Relaxed crystal structures

YbBe2N2 (I4/mcm), relaxed in r2SCAN:
{"group": "I4/mcm", "cell": {"a": 5.516, "c": 6.815}, "sites": [["Yb", "4a", 0, 0, 0.25], ["Be", "8h", 0.3746, 0.8746, 0], ["N", "8h", 0.1707, 0.6707, 0]]}

PtTh2N2 (P-3m1), relaxed in r2SCAN:
{"group": "P-3m1", "cell": {"a": 4.017, "c": 7.041}, "sites": [["Pt", "1a", 0, 0, 0], ["Th", "2d", "1/3", "2/3", 0.2904], ["N", "2d", "1/3", "2/3", 0.627]]}

Be2MnN2 (P-3m1), relaxed in r2SCAN:
{"group": "P-3m1", "cell": {"a": 2.947, "c": 5.275}, "sites": [["Mn", "1a", 0, 0, 0], ["Be", "2d", "1/3", "2/3", 0.629], ["N", "2d", "1/3", "2/3", 0.2894]]}

SrBe2N2 (P4/mbm), relaxed in r2SCAN:
{"group": "P4/mbm", "cell": {"a": 5.583, "c": 3.849}, "sites": [["Sr", "2b", 0, 0, 0.5], ["Be", "4g", 0.3728, 0.8728, 0], ["N", "4g", 0.168, 0.668, 0]]}

CaBe2N2 (I4/mcm), relaxed in r2SCAN:
{"group": "I4/mcm", "cell": {"a": 5.524, "c": 13.913}, "sites": [["Ca", "4a", 0, 0, 0.25], ["Ca", "4c", 0, 0, 0], ["Be", "16l", 0.3739, 0.8739, 0.1277], ["N", "16l", 0.1696, 0.6696, 0.1273]]}

CaBe2N2 (P4/mbm), relaxed in r2SCAN:
{"group": "P4/mbm", "cell": {"a": 5.524, "c": 13.919}, "sites": [["Ca", "4e", 0, 0, 0.1271], ["Ca", "4e", 0, 0, 0.377], ["Be", "4g", 0.3737, 0.8737, 0], ["N", "4g", 0.1697, 0.6697, 0], ["Be", "8k", 0.3739, 0.8739, 0.2549], ["N", "8k", 0.1696, 0.6696, 0.2544], ["Be", "4h", 0.126, 0.626, 0.5], ["N", "4h", 0.3305, 0.8305, 0.5]]}
